Relaxed structures from a DFT study of these cases:
- an In vacancy with added H near the interface of amorphous HfO2 on amorphous In2O3
- an In vacancy near the interface of amorphous HfO2 on amorphous In2O3

They can include metastable forms and reference structures, such as a clean host or a free molecule. Learned potentials proposed many of the starting structures, and made any amorphous part.

A periodic cell (HHf40In51O158, charge +4), relaxed in r2SCAN:
250
Lattice="11 0 0 0 11 0 0 0 26.2338" pbc="T T T"
O 10.888 9.472 0.052
O 10.986 4.492 0.197
Hf 5.312 5.455 0.162
Hf 7.725 8.224 0.289
O 5.835 9.48 0.271
O 9.505 7.229 0.376
O 1.105 0.777 0.535
In 9.778 0.209 0.563
O 7.691 0.881 0.659
O 3.739 6.503 0.71
In 1.629 5.691 0.818
O 2.727 3.65 0.971
In 0.721 2.858 1.3
O 2.782 9.565 1.275
In 5.745 0.355 1.381
In 4.445 8.32 1.509
O 3.784 1.234 1.576
O 8.653 9.508 1.711
O 9.896 1.933 1.818
In 7.945 2.85 1.931
O 5.571 4.733 2
O 6.62 7.552 1.998
In 10.587 8.449 2.002
O 1.167 7.162 2.381
In 2.146 0.159 2.485
O 6.091 2.095 2.584
In 4.193 3.126 2.598
O 0.808 4.589 2.683
O 8.284 4.657 3.11
O 0.208 10.215 3.181
O 1.331 1.925 3.268
O 5.678 10.195 3.271
In 6.576 5.955 3.392
In 7.508 9.022 3.437
O 4.215 7.597 3.511
In 10.194 5.523 3.636
O 9.543 7.604 3.737
In 10.294 1.391 3.859
In 2.407 6.561 3.918
O 8.252 1.852 3.981
O 3.388 4.581 4.111
In 6.346 0.94 4.514
In 1.482 3.631 4.51
O 4.315 2.059 4.577
O 2.687 10.583 4.552
O 10.352 3.415 4.817
O 6.926 7.514 4.878
In 4.279 9.149 4.91
In 0.826 9.661 5.14
O 7.835 10.283 5.085
In 8.219 3.623 5.202
O 0.904 5.666 5.198
O 6.328 4.925 5.255
O 2.276 8.086 5.485
O 10.76 0.553 5.724
In 4.671 3.778 5.726
O 9.043 5.561 5.69
In 8.903 7.615 5.826
In 3.199 0.986 6.092
O 6.741 2.402 6.124
O 5.094 10.796 6.135
O 1.856 2.714 6.393
O 10.341 8.983 6.54
In 6.093 6.449 6.744
In 9.033 10.73 6.666
In 10.716 4.933 6.816
O 4.655 8.086 6.903
O 4.224 5.363 7.139
In 2.75 6.938 7.207
O 4.223 2.461 7.44
In 0.361 1.704 7.515
O 9.742 3.162 7.531
O 7.373 8.036 7.54
O 1.934 0.019 7.619
In 5.829 9.595 7.788
In 6.059 1.588 7.862
O 1.547 5.166 7.971
O 10.092 6.513 8.109
O 7.467 10.978 8.109
O 10.18 0.203 8.444
In 2.901 3.709 8.455
O 7.221 5.386 8.616
In 0.415 9.412 8.6
O 1.668 7.79 8.712
O 4.815 0.094 9.008
In 8.43 7.144 9.111
In 8.66 3.616 9.266
O 1.474 2.302 9.357
In 2.709 0.489 9.592
O 6.669 2.618 9.579
In 0.622 6.1 9.623
O 9.623 8.888 9.696
In 8.711 10.979 10.001
O 3.979 4.272 10.124
In 5.951 4.626 10.107
O 10.183 4.647 10.197
O 1.439 10.082 10.427
O 9.263 2.034 10.651
In 5.645 0.907 10.866
O 3.376 7.221 10.914
O 6.867 10.171 10.946
O 4.771 7.537 11.047
H 7.215 8.582 10.99
In 0.253 2.954 11.075
O 7.709 7.693 11.078
O 3.661 1.245 11.3
O 1.496 4.75 11.406
O 0.478 7.204 11.407
O 7.478 4.647 11.554
O 5.368 6.311 11.554
In 9.787 8.431 11.788
In 2.009 8.662 11.808
In 3.424 5.234 11.977
O 9.22 10.441 12.003
O 6.745 1.453 12.491
In 8.252 2.909 12.497
O 0.947 1.646 12.718
In 0.047 5.609 12.841
In 7.327 6.38 12.764
O 10.2 3.75 12.913
In 3.03 2.213 13.052
O 4.465 3.744 13.107
In 7.376 10.547 13.143
O 9.325 6.967 13.266
O 0.373 9.084 13.264
O 3.325 9.095 13.363
In 10.521 10.995 13.483
O 6.339 8.639 13.69
O 3.434 6.299 13.839
O 9.29 1.634 14.011
O 1.658 3.926 14.115
O 7.299 3.588 14.353
O 3.744 0.941 14.515
O 6.127 6.154 14.479
Hf 0.165 2.689 14.583
Hf 4.422 7.936 14.594
O 9.037 9.539 14.6
O 0.568 6.324 14.759
In 2.333 10.366 14.75
Hf 5.414 4.133 14.88
O 7.018 0.358 15.097
Hf 10.453 8.044 15.145
O 0.656 0.579 15.16
O 6.506 8.569 15.184
Hf 2.326 5.476 15.44
Hf 8.038 2.172 15.667
O 9.74 3.6 15.712
O 1.258 8.803 15.702
O 3.587 3.876 15.865
O 3.96 9.629 15.993
O 9.025 6.418 16.081
Hf 4.985 0.596 16.166
O 3.469 7.101 16.236
O 5.932 2.526 16.255
Hf 7.093 6.745 16.384
Hf 8.16 10.041 16.468
O 9.284 0.748 16.6
O 0.978 2.537 16.559
O 5.768 5.202 16.689
O 9.872 8.886 16.951
Hf 9.382 4.741 17.301
Hf 0.232 0.859 17.402
O 1.815 5.101 17.359
O 7.158 8.4 17.412
Hf 2.417 8.496 17.368
O 6.364 10.845 17.436
O 3.624 1.114 17.494
O 8.098 3.179 17.537
Hf 2.628 3.159 17.634
O 1.435 10.304 17.934
Hf 6.321 3.932 18.089
O 7.646 5.637 18.232
O 0.847 7.471 18.151
O 4.465 3.354 18.542
O 10.651 4.497 18.755
O 8.546 10.146 18.762
O 1.556 1.685 18.905
O 10.123 1.543 18.996
Hf 10.238 8.629 19.023
O 3.344 9.021 19.111
Hf 6.541 9.664 19.069
Hf 2.983 0.126 19.333
Hf 1.288 5.836 19.385
O 5.851 7.864 19.544
O 2.174 3.901 19.595
O 3.21 6.284 19.659
O 9.007 7.331 19.818
O 5.011 10.807 19.819
Hf 0.256 2.941 20.093
O 6.142 4.497 20.107
Hf 7.138 6.438 20.294
Hf 8.938 0.543 20.352
O 10.539 10.044 20.406
O 7.211 1.804 20.518
Hf 4.115 3.641 20.514
O 0.448 7.578 20.65
Hf 4.047 7.683 20.651
O 3.66 1.68 20.79
O 7.177 10.204 20.996
O 0.341 4.975 21.146
O 2.101 10.621 21.093
O 9.598 2.461 21.274
O 8.493 5.144 21.264
Hf 5.67 0.758 21.511
O 5.477 6.646 21.661
Hf 7.494 3.48 21.785
O 1.138 2.485 21.902
Hf 9.909 6.587 21.869
Hf 0.869 9.245 21.946
O 3.22 4.679 21.953
O 7.833 7.553 22.017
O 5.405 2.829 22.119
O 2.75 8.012 22.173
O 9.15 0.152 22.322
Hf 2.513 1.025 22.693
O 10.002 8.552 22.738
O 4.282 10.868 22.678
Hf 8.019 9.537 22.886
Hf 1.315 4.421 22.982
O 0.722 0.275 23.213
Hf 10.229 1.694 23.164
O 6.513 4.742 23.207
O 0.511 6.392 23.298
O 6.758 0.268 23.474
O 8.218 2.733 23.457
Hf 6.621 6.728 23.526
Hf 4.455 4.332 23.57
O 6.161 8.764 23.651
O 2.99 2.741 23.777
O 10.752 3.551 23.885
O 9.026 6.281 23.943
O 1.176 8.91 23.992
Hf 2.634 7.234 24.142
O 4.68 6.3 24.242
O 2.533 5.178 24.412
Hf 5 10.238 24.499
O 2.99 0.321 24.773
Hf 10.445 7.823 24.786
O 8.555 9.017 24.841
O 9.382 1.064 24.934
Hf 7.407 1.702 25.024
O 3.576 8.822 25.031
In 9.372 4.584 25.164
O 5.425 1.05 25.518
O 4.942 3.754 25.46
O 6.821 6.589 25.662
O 1.275 7.279 25.728
Hf 1.847 9.941 25.728
In 3.477 2.134 25.83
O 7.843 3.506 26.101

A periodic cell (HHf40In51O158, charge +4), relaxed in r2SCAN:
250
Lattice="11 0 0 0 11 0 0 0 26.2338" pbc="T T T"
O 10.889 9.476 0.052
O 10.993 4.497 0.188
Hf 5.314 5.453 0.163
Hf 7.727 8.224 0.295
O 5.837 9.478 0.275
O 9.507 7.232 0.38
O 1.113 0.78 0.531
In 9.78 0.211 0.559
O 7.695 0.882 0.657
O 3.741 6.502 0.713
In 1.63 5.698 0.817
O 2.733 3.652 0.971
In 0.727 2.864 1.293
O 2.787 9.565 1.272
In 5.754 0.351 1.383
In 4.45 8.318 1.509
O 3.793 1.234 1.576
O 8.653 9.512 1.718
O 9.903 1.939 1.808
In 7.95 2.853 1.93
O 5.578 4.733 2.001
O 6.631 7.551 2.009
In 10.585 8.456 2.004
O 1.166 7.17 2.382
In 2.153 0.163 2.478
O 6.097 2.095 2.583
In 4.199 3.126 2.596
O 0.804 4.6 2.679
O 8.291 4.656 3.11
O 0.214 10.225 3.172
O 1.344 1.934 3.26
O 5.692 10.192 3.281
In 6.586 5.949 3.399
O 4.218 7.597 3.509
In 7.527 9.01 3.456
In 10.192 5.537 3.64
In 10.306 1.396 3.844
O 9.546 7.625 3.757
In 2.409 6.567 3.915
O 8.263 1.847 3.973
O 3.391 4.585 4.107
In 6.357 0.941 4.509
In 1.481 3.643 4.5
O 2.698 10.587 4.545
O 4.329 2.06 4.577
O 10.362 3.409 4.815
O 6.938 7.5 4.894
In 4.284 9.151 4.902
In 0.831 9.668 5.13
O 7.818 10.278 5.116
In 8.235 3.611 5.212
O 0.905 5.673 5.198
O 6.335 4.905 5.258
O 2.277 8.094 5.479
O 10.771 0.562 5.709
In 4.665 3.781 5.724
O 9.051 5.558 5.676
In 8.915 7.609 5.871
In 3.204 0.991 6.084
O 6.776 2.371 6.131
O 5.1 10.804 6.147
O 1.875 2.734 6.384
O 10.352 9 6.537
In 6.104 6.434 6.748
In 9.043 10.746 6.664
In 10.712 4.948 6.822
O 4.659 8.081 6.888
O 4.218 5.362 7.141
In 2.75 6.944 7.199
O 4.233 2.46 7.438
In 0.369 1.734 7.487
O 9.726 3.175 7.516
O 1.949 0.031 7.605
O 7.37 8.022 7.562
In 5.843 9.586 7.76
In 6.06 1.564 7.854
O 1.54 5.178 7.969
O 10.066 6.543 8.095
O 7.485 10.96 8.161
O 10.208 0.24 8.408
In 2.899 3.718 8.437
O 7.213 5.351 8.573
In 0.417 9.42 8.582
O 1.672 7.799 8.706
O 4.832 0.087 9.039
In 8.415 7.135 9.162
O 1.473 2.315 9.34
In 8.646 3.624 9.263
In 2.702 0.498 9.58
O 6.641 2.598 9.578
In 0.611 6.119 9.613
O 9.621 8.956 9.668
In 8.786 10.997 9.981
O 3.971 4.255 10.118
In 5.938 4.636 10.07
O 10.198 4.638 10.163
O 1.43 10.097 10.414
O 9.27 2.033 10.632
In 5.588 1.02 10.866
O 3.366 7.228 10.929
H 6.687 9.218 10.868
O 6.775 10.177 11.026
In 0.263 2.974 11.063
O 4.766 7.543 11.059
O 7.826 7.58 11.09
O 3.611 1.271 11.31
O 1.496 4.771 11.417
O 0.437 7.218 11.39
O 7.467 4.578 11.51
O 5.369 6.307 11.522
In 9.703 8.408 11.772
In 1.966 8.667 11.797
In 3.435 5.232 11.97
O 9.166 10.447 11.993
O 6.785 1.395 12.443
In 8.259 2.888 12.49
O 0.92 1.65 12.704
In 7.376 6.345 12.705
In 0.045 5.626 12.848
O 10.196 3.761 12.904
In 2.997 2.237 13.081
O 4.474 3.729 13.088
O 0.337 9.091 13.245
In 7.39 10.537 13.217
O 9.357 6.972 13.348
In 10.518 0.004 13.444
O 3.288 9.076 13.362
O 6.3 8.678 13.707
O 3.491 6.261 13.858
O 9.278 1.63 14.008
O 1.661 3.907 14.114
O 7.281 3.56 14.328
O 6.196 6.149 14.443
O 3.735 0.943 14.513
Hf 0.145 2.693 14.582
Hf 4.412 7.946 14.588
O 9.009 9.559 14.603
In 2.319 10.372 14.746
O 0.601 6.333 14.759
Hf 5.416 4.158 14.856
O 6.999 0.384 15.121
O 0.64 0.589 15.144
Hf 10.44 8.04 15.128
O 6.481 8.584 15.198
Hf 2.339 5.473 15.446
Hf 8.027 2.187 15.678
O 9.723 3.611 15.709
O 1.244 8.813 15.692
O 3.593 3.869 15.858
O 3.947 9.642 15.99
O 9.048 6.427 16.102
Hf 4.977 0.608 16.17
O 3.456 7.112 16.231
O 5.927 2.549 16.26
Hf 7.108 6.758 16.361
Hf 8.156 10.053 16.486
O 9.276 0.763 16.604
O 0.967 2.542 16.557
O 5.764 5.233 16.666
O 9.868 8.901 16.944
Hf 9.378 4.749 17.311
Hf 0.223 0.864 17.399
O 1.822 5.101 17.361
O 7.161 8.402 17.412
Hf 2.402 8.506 17.358
O 6.347 10.846 17.446
O 3.621 1.124 17.502
O 8.088 3.19 17.544
Hf 2.624 3.158 17.634
O 1.429 10.312 17.929
Hf 6.306 3.955 18.07
O 0.841 7.472 18.149
O 7.639 5.646 18.224
O 4.457 3.373 18.538
O 10.653 4.5 18.758
O 8.54 10.152 18.76
O 1.55 1.687 18.902
O 10.119 1.546 18.996
Hf 10.233 8.629 19.016
O 3.331 9.019 19.107
Hf 6.535 9.662 19.071
Hf 2.977 0.125 19.334
Hf 1.288 5.838 19.386
O 5.845 7.862 19.54
O 2.17 3.9 19.597
O 3.211 6.279 19.665
O 9.003 7.333 19.814
O 5.002 10.798 19.827
Hf 0.254 2.943 20.094
O 6.141 4.5 20.101
Hf 7.134 6.439 20.292
Hf 8.935 0.545 20.352
O 10.535 10.042 20.401
O 7.209 1.801 20.522
Hf 4.113 3.646 20.512
O 0.445 7.578 20.649
Hf 4.043 7.686 20.648
O 3.66 1.683 20.785
O 7.176 10.203 20.997
O 0.34 4.977 21.147
O 2.095 10.626 21.094
O 9.595 2.462 21.273
O 8.492 5.146 21.261
Hf 5.667 0.759 21.511
O 5.475 6.651 21.661
Hf 7.491 3.482 21.782
O 1.136 2.486 21.903
Hf 9.906 6.588 21.868
Hf 0.866 9.245 21.943
O 3.218 4.679 21.954
O 7.832 7.553 22.016
O 5.403 2.832 22.117
O 2.747 8.014 22.17
O 9.151 0.152 22.321
Hf 2.511 1.027 22.695
O 10 8.553 22.738
O 4.28 10.87 22.679
Hf 8.018 9.538 22.887
Hf 1.313 4.423 22.983
O 0.722 0.279 23.217
Hf 10.228 1.696 23.163
O 6.512 4.745 23.204
O 0.509 6.394 23.299
O 6.757 0.27 23.473
O 8.214 2.735 23.455
Hf 6.62 6.73 23.526
Hf 4.454 4.333 23.569
O 6.161 8.766 23.651
O 2.99 2.742 23.779
O 10.749 3.553 23.884
O 9.024 6.284 23.944
O 1.175 8.912 23.989
Hf 2.634 7.236 24.139
O 4.68 6.3 24.243
O 2.533 5.181 24.412
Hf 5.001 10.24 24.498
O 2.993 0.321 24.773
Hf 10.444 7.826 24.786
O 8.554 9.017 24.843
O 9.381 1.067 24.932
Hf 7.407 1.704 25.023
O 3.578 8.822 25.028
In 9.373 4.586 25.163
O 5.428 1.048 25.52
O 4.945 3.753 25.458
O 6.819 6.592 25.666
O 1.278 7.286 25.728
Hf 1.848 9.94 25.726
In 3.48 2.133 25.83
O 7.843 3.508 26.1

A periodic cell (HHf40In51O158, charge +4), relaxed in r2SCAN:
250
Lattice="11 0 0 0 11 0 0 0 26.2338" pbc="T T T"
O 10.882 9.468 0.057
O 0.003 4.489 0.156
Hf 5.283 5.457 0.173
Hf 7.716 8.219 0.303
O 5.824 9.477 0.268
O 9.497 7.23 0.396
O 1.106 0.779 0.521
In 9.768 0.206 0.561
O 7.682 0.872 0.649
O 3.719 6.516 0.725
In 1.607 5.701 0.86
O 2.72 3.657 0.976
In 0.71 2.863 1.282
O 2.773 9.565 1.28
In 5.737 0.357 1.376
In 4.44 8.328 1.531
O 3.774 1.235 1.569
O 8.641 9.519 1.706
O 9.885 1.942 1.794
In 7.933 2.869 1.929
O 5.553 4.752 2.015
O 6.601 7.568 2.011
In 10.572 8.472 2.021
O 1.142 7.178 2.417
In 2.136 0.172 2.481
O 6.075 2.107 2.559
In 4.178 3.138 2.592
O 0.749 4.599 2.66
O 8.258 4.685 3.111
O 0.202 10.238 3.181
O 1.324 1.949 3.255
O 5.674 10.211 3.266
In 6.553 5.978 3.414
In 7.506 9.036 3.446
O 4.194 7.63 3.54
In 10.161 5.565 3.64
O 9.499 7.648 3.749
In 10.279 1.421 3.84
O 8.24 1.887 3.95
In 2.386 6.616 3.969
O 3.351 4.624 4.102
In 6.344 0.966 4.498
In 1.444 3.671 4.486
O 2.69 10.61 4.538
O 4.316 2.107 4.564
O 10.328 3.436 4.807
O 6.891 7.545 4.896
In 4.283 9.183 4.933
O 7.837 10.32 5.067
In 8.211 3.653 5.203
O 0.854 5.703 5.177
In 0.826 9.721 5.155
O 6.303 4.952 5.278
O 2.261 8.131 5.539
O 10.748 0.603 5.707
In 4.619 3.842 5.713
O 9.023 5.602 5.686
In 8.876 7.658 5.858
In 3.194 1.04 6.064
O 6.766 2.405 6.103
O 5.088 10.833 6.128
O 1.853 2.789 6.373
O 10.33 9.038 6.54
In 9.015 10.794 6.654
In 10.696 5.002 6.826
In 6.082 6.478 6.776
O 4.644 8.133 6.955
O 4.185 5.417 7.157
In 2.746 7.027 7.288
O 4.214 2.528 7.42
In 0.356 1.773 7.488
O 9.732 3.226 7.529
O 7.364 8.08 7.543
O 1.923 0.092 7.556
In 6.047 1.632 7.833
In 5.825 9.648 7.817
O 1.522 5.252 7.989
O 7.454 0.023 8.09
O 10.045 6.561 8.126
O 10.157 0.298 8.418
In 2.901 3.8 8.437
O 7.182 5.417 8.584
In 0.369 9.488 8.565
O 1.626 7.858 8.792
O 4.807 0.189 8.986
In 8.378 7.195 9.153
O 1.48 2.382 9.336
In 8.65 3.636 9.275
In 2.737 0.597 9.524
O 6.653 2.688 9.549
In 0.553 6.148 9.645
O 9.601 8.986 9.673
In 8.702 10.997 9.999
O 3.985 4.268 10.145
In 5.95 4.705 10.11
O 10.173 4.65 10.215
O 1.443 10.21 10.303
O 9.25 2.051 10.678
O 3.391 7.233 10.819
In 5.652 1.142 10.852
O 4.793 7.536 10.936
O 6.833 10.425 10.924
In 0.256 2.98 11.085
O 7.9 7.471 11.122
O 3.649 1.249 11.322
O 1.479 4.827 11.418
O 0.423 7.284 11.446
O 7.42 4.602 11.601
O 5.352 6.356 11.57
In 2.015 8.716 11.562
In 9.658 8.394 11.768
In 3.421 5.27 11.973
O 9.201 10.397 12.049
In 8.272 2.926 12.526
O 6.655 1.588 12.599
O 0.935 1.686 12.718
In 7.371 6.368 12.77
H 4.193 9.843 12.815
O 10.211 3.785 12.949
In 0.062 5.646 12.872
In 7.306 10.615 13.037
In 3.02 2.228 13.071
O 4.446 3.792 13.134
O 3.619 9.119 13.101
O 0.849 9.404 13.18
O 9.399 7.008 13.42
In 10.508 10.963 13.512
O 6.4 8.649 13.723
O 3.34 6.42 13.801
O 9.301 1.628 14.004
O 1.713 3.895 14.119
O 3.719 0.807 14.418
O 7.372 3.638 14.424
O 6.086 6.16 14.494
Hf 0.186 2.682 14.578
Hf 4.521 7.843 14.618
In 2.241 10.259 14.63
O 9.23 9.475 14.657
O 0.575 6.215 14.836
Hf 5.455 4.069 14.885
O 7.073 0.276 15.051
O 0.654 0.586 15.182
O 6.612 8.538 15.206
Hf 10.403 7.892 15.287
Hf 2.365 5.443 15.449
Hf 8.053 2.109 15.659
O 1.246 8.693 15.697
O 9.752 3.522 15.757
O 3.94 9.542 15.833
O 3.619 3.834 15.87
Hf 4.963 0.533 16.102
O 9.039 6.337 16.14
O 5.931 2.426 16.186
O 3.563 7.04 16.26
Hf 7.103 6.677 16.43
Hf 8.172 9.979 16.453
O 9.287 0.685 16.604
O 1.004 2.536 16.565
O 5.798 5.117 16.697
O 9.834 8.779 17.032
Hf 9.376 4.647 17.337
Hf 2.424 8.447 17.349
Hf 0.26 0.834 17.374
O 3.621 1.044 17.433
O 1.865 5.082 17.368
O 7.157 8.33 17.434
O 6.324 10.748 17.369
Hf 2.65 3.128 17.629
O 8.077 3.093 17.557
O 1.446 10.26 17.906
Hf 6.329 3.87 18.129
O 0.867 7.437 18.163
O 7.647 5.575 18.263
O 4.487 3.254 18.557
O 10.678 4.455 18.759
O 8.52 10.129 18.758
O 1.584 1.646 18.894
O 10.145 1.509 18.984
Hf 10.246 8.585 19.067
O 3.375 8.991 19.074
Hf 6.53 9.638 19.056
Hf 2.992 0.087 19.32
Hf 1.306 5.803 19.398
O 2.191 3.867 19.593
O 5.855 7.843 19.566
O 3.219 6.263 19.68
O 8.999 7.299 19.847
O 5.018 10.806 19.797
Hf 0.275 2.898 20.091
O 6.124 4.474 20.123
Hf 8.937 0.523 20.338
Hf 7.127 6.415 20.325
O 10.533 10.027 20.416
O 7.208 1.79 20.507
Hf 4.115 3.599 20.527
O 0.448 7.552 20.659
Hf 4.046 7.669 20.668
O 3.657 1.643 20.804
O 7.164 10.179 20.995
O 0.351 4.946 21.147
O 2.116 10.573 21.074
O 9.607 2.429 21.262
O 8.493 5.113 21.273
Hf 5.674 0.728 21.512
O 5.464 6.63 21.679
Hf 7.489 3.455 21.793
O 1.148 2.454 21.9
Hf 9.906 6.559 21.884
O 3.221 4.645 21.954
O 7.824 7.522 22.034
Hf 0.867 9.232 21.964
O 5.407 2.796 22.131
O 2.743 7.989 22.186
O 9.135 0.131 22.312
Hf 2.522 0.996 22.685
O 9.995 8.527 22.743
O 4.284 10.831 22.67
Hf 8.011 9.515 22.887
Hf 1.316 4.394 22.986
O 0.72 0.231 23.172
Hf 10.227 1.659 23.154
O 6.507 4.726 23.207
O 0.503 6.363 23.308
O 6.754 0.246 23.473
O 8.223 2.713 23.455
Hf 4.451 4.315 23.58
Hf 6.618 6.71 23.553
O 6.152 8.744 23.653
O 2.985 2.717 23.778
O 10.75 3.514 23.872
O 9.017 6.26 23.955
O 1.164 8.886 24.004
Hf 2.623 7.214 24.158
O 4.677 6.283 24.26
O 2.538 5.159 24.404
Hf 4.993 10.218 24.504
O 2.981 0.301 24.761
Hf 10.433 7.805 24.802
O 8.543 8.992 24.842
O 9.377 1.034 24.921
Hf 7.399 1.682 25.023
O 3.568 8.807 25.035
In 9.373 4.55 25.149
O 5.413 1.041 25.507
O 4.93 3.747 25.472
O 6.809 6.577 25.684
O 1.265 7.264 25.742
Hf 1.841 9.928 25.735
In 3.462 2.122 25.831
O 7.841 3.487 26.091

A periodic cell (HHf40In51O158, charge +4), relaxed in r2SCAN:
250
Lattice="11 0 0 0 11 0 0 0 26.2338" pbc="T T T"
O 10.889 9.473 0.05
O 10.992 4.493 0.179
Hf 5.302 5.459 0.162
Hf 7.726 8.225 0.292
O 5.834 9.483 0.271
O 9.505 7.232 0.383
O 1.11 0.779 0.527
In 9.776 0.209 0.559
O 7.69 0.883 0.655
O 3.734 6.511 0.719
In 1.625 5.696 0.829
O 2.73 3.653 0.971
In 0.721 2.86 1.285
O 2.78 9.565 1.275
In 5.747 0.358 1.38
In 4.448 8.327 1.516
O 3.786 1.235 1.576
O 8.653 9.518 1.706
O 9.896 1.938 1.805
In 7.944 2.861 1.922
O 5.568 4.746 2.002
O 6.619 7.568 2.005
In 10.586 8.462 2.004
O 1.157 7.167 2.397
In 2.148 0.164 2.481
O 6.09 2.105 2.573
In 4.195 3.134 2.594
O 0.794 4.594 2.664
O 8.276 4.677 3.098
O 0.215 10.223 3.175
O 1.334 1.934 3.257
O 5.682 10.209 3.275
In 6.567 5.973 3.396
In 7.516 9.035 3.44
O 4.219 7.617 3.524
In 10.189 5.547 3.618
O 9.532 7.628 3.739
In 10.293 1.406 3.847
In 2.412 6.591 3.933
O 8.252 1.876 3.962
O 3.38 4.602 4.103
In 6.355 0.96 4.511
In 1.474 3.648 4.487
O 4.33 2.087 4.578
O 2.696 10.596 4.551
O 10.349 3.434 4.791
O 6.92 7.534 4.886
In 4.293 9.169 4.925
In 0.83 9.677 5.138
O 7.849 10.315 5.067
In 8.216 3.647 5.179
O 0.901 5.684 5.179
O 6.315 4.945 5.258
O 2.281 8.104 5.508
O 10.763 0.566 5.707
In 4.647 3.819 5.724
O 9.041 5.579 5.671
In 8.903 7.632 5.841
In 3.209 1.009 6.08
O 6.772 2.416 6.128
O 5.102 10.822 6.144
O 1.864 2.739 6.373
O 10.345 9.005 6.537
In 6.096 6.48 6.746
In 9.032 10.749 6.663
In 10.722 4.971 6.79
O 4.655 8.117 6.932
O 4.209 5.397 7.158
In 2.749 6.976 7.248
O 4.218 2.508 7.432
In 0.382 1.707 7.485
O 9.779 3.173 7.475
O 7.38 8.072 7.54
O 1.937 0.045 7.609
In 6.037 1.6 7.841
In 5.828 9.621 7.829
O 1.513 5.179 8.001
O 7.459 0.012 8.093
O 10.069 6.522 8.095
O 10.17 0.251 8.431
In 2.884 3.733 8.461
O 7.214 5.407 8.552
In 0.415 9.447 8.6
O 1.637 7.798 8.743
O 4.792 0.155 8.993
In 8.425 7.191 9.133
In 8.659 3.513 9.153
O 1.442 2.333 9.352
In 2.704 0.523 9.589
O 6.656 2.7 9.551
In 0.543 6.103 9.634
O 9.642 8.951 9.68
In 5.943 4.719 10.016
In 8.694 10.944 10
O 3.992 4.271 10.128
O 9.979 4.698 10.258
O 1.466 10.097 10.414
O 9.247 2.034 10.65
In 5.622 1.048 10.856
O 3.396 7.184 10.906
O 6.827 10.358 10.912
O 4.801 7.489 11.008
In 0.223 2.955 11.087
O 7.986 7.437 11.113
H 8.465 4.952 11.17
O 3.633 1.329 11.283
O 1.449 4.747 11.365
O 0.468 7.195 11.425
O 5.404 6.28 11.548
O 7.595 4.683 11.582
In 9.754 8.411 11.791
In 2.013 8.652 11.777
In 3.403 5.215 11.971
O 9.184 10.43 12.03
O 6.67 1.545 12.547
In 8.28 2.84 12.545
O 0.924 1.645 12.725
In 7.33 6.575 12.838
O 10.193 3.76 12.919
In 0.06 5.621 12.89
In 3.012 2.221 13.072
O 4.47 3.748 13.101
In 7.297 10.572 13.06
O 0.42 9.099 13.25
O 3.346 9.068 13.336
O 9.389 6.995 13.414
In 10.485 10.951 13.52
O 6.357 8.617 13.67
O 3.436 6.284 13.833
O 9.303 1.623 14.032
O 1.667 3.915 14.093
O 7.32 3.584 14.367
O 3.727 0.91 14.497
O 6.132 6.141 14.49
Hf 0.172 2.671 14.588
Hf 4.418 7.925 14.596
O 9.071 9.517 14.627
In 2.31 10.329 14.702
O 0.595 6.288 14.812
Hf 5.428 4.108 14.873
O 7.023 0.328 15.063
O 0.656 0.57 15.166
Hf 10.445 8.006 15.17
O 6.513 8.553 15.17
Hf 2.353 5.453 15.453
Hf 8.033 2.146 15.682
O 9.742 3.573 15.727
O 1.258 8.792 15.705
O 3.595 3.837 15.856
O 3.955 9.61 15.969
Hf 4.973 0.571 16.148
O 9.022 6.392 16.118
O 5.933 2.497 16.242
O 3.477 7.086 16.236
Hf 7.089 6.719 16.406
Hf 8.161 10.017 16.454
O 9.281 0.725 16.603
O 0.987 2.528 16.556
O 5.763 5.173 16.689
O 9.86 8.854 16.973
Hf 9.378 4.714 17.312
Hf 0.236 0.844 17.398
O 1.848 5.083 17.372
O 7.137 8.388 17.402
Hf 2.413 8.488 17.363
O 6.361 10.833 17.416
O 3.621 1.088 17.483
Hf 2.636 3.136 17.637
O 8.09 3.153 17.55
O 1.425 10.286 17.946
Hf 6.317 3.911 18.099
O 7.633 5.617 18.243
O 0.855 7.454 18.153
O 4.469 3.32 18.549
O 10.664 4.483 18.753
O 8.537 10.133 18.764
O 1.561 1.672 18.901
O 10.127 1.53 18.992
Hf 10.241 8.613 19.03
O 3.352 9.011 19.105
Hf 6.536 9.661 19.06
Hf 2.984 0.112 19.334
Hf 1.299 5.822 19.388
O 5.856 7.859 19.549
O 2.179 3.884 19.601
O 3.219 6.271 19.669
O 9.007 7.316 19.822
O 5.012 10.808 19.812
Hf 0.26 2.928 20.093
O 6.134 4.488 20.113
Hf 8.937 0.532 20.347
Hf 7.134 6.43 20.302
O 10.535 10.034 20.409
O 7.21 1.797 20.515
Hf 4.114 3.628 20.52
O 0.449 7.568 20.653
Hf 4.049 7.678 20.655
O 3.658 1.668 20.796
O 7.171 10.195 20.996
O 0.344 4.965 21.146
O 2.102 10.608 21.092
O 9.599 2.45 21.269
O 8.493 5.133 21.265
Hf 5.67 0.748 21.511
O 5.476 6.642 21.667
Hf 7.492 3.471 21.784
O 1.139 2.473 21.903
Hf 9.909 6.577 21.869
Hf 0.868 9.237 21.948
O 3.221 4.67 21.956
O 7.832 7.543 22.02
O 5.405 2.817 22.125
O 2.75 8.003 22.175
O 9.146 0.144 22.319
Hf 2.515 1.015 22.693
O 10.001 8.543 22.739
O 4.283 10.854 22.676
Hf 8.017 9.529 22.884
Hf 1.316 4.412 22.984
O 0.722 0.262 23.208
Hf 10.23 1.683 23.159
O 6.511 4.737 23.207
O 0.508 6.382 23.301
O 6.757 0.261 23.473
O 8.22 2.728 23.455
Hf 6.623 6.721 23.533
Hf 4.455 4.325 23.573
O 6.161 8.757 23.653
O 2.988 2.734 23.778
O 10.752 3.539 23.88
O 9.021 6.276 23.946
O 1.175 8.901 23.993
Hf 2.633 7.228 24.145
O 4.681 6.293 24.25
O 2.535 5.173 24.412
Hf 5.001 10.232 24.5
O 2.992 0.315 24.769
Hf 10.443 7.817 24.789
O 8.554 9.011 24.84
O 9.38 1.057 24.928
Hf 7.405 1.696 25.02
O 3.576 8.816 25.032
In 9.373 4.574 25.154
O 5.423 1.048 25.514
O 4.941 3.752 25.464
O 6.818 6.588 25.671
O 1.274 7.276 25.733
Hf 1.847 9.937 25.726
In 3.476 2.13 25.83
O 7.842 3.503 26.093
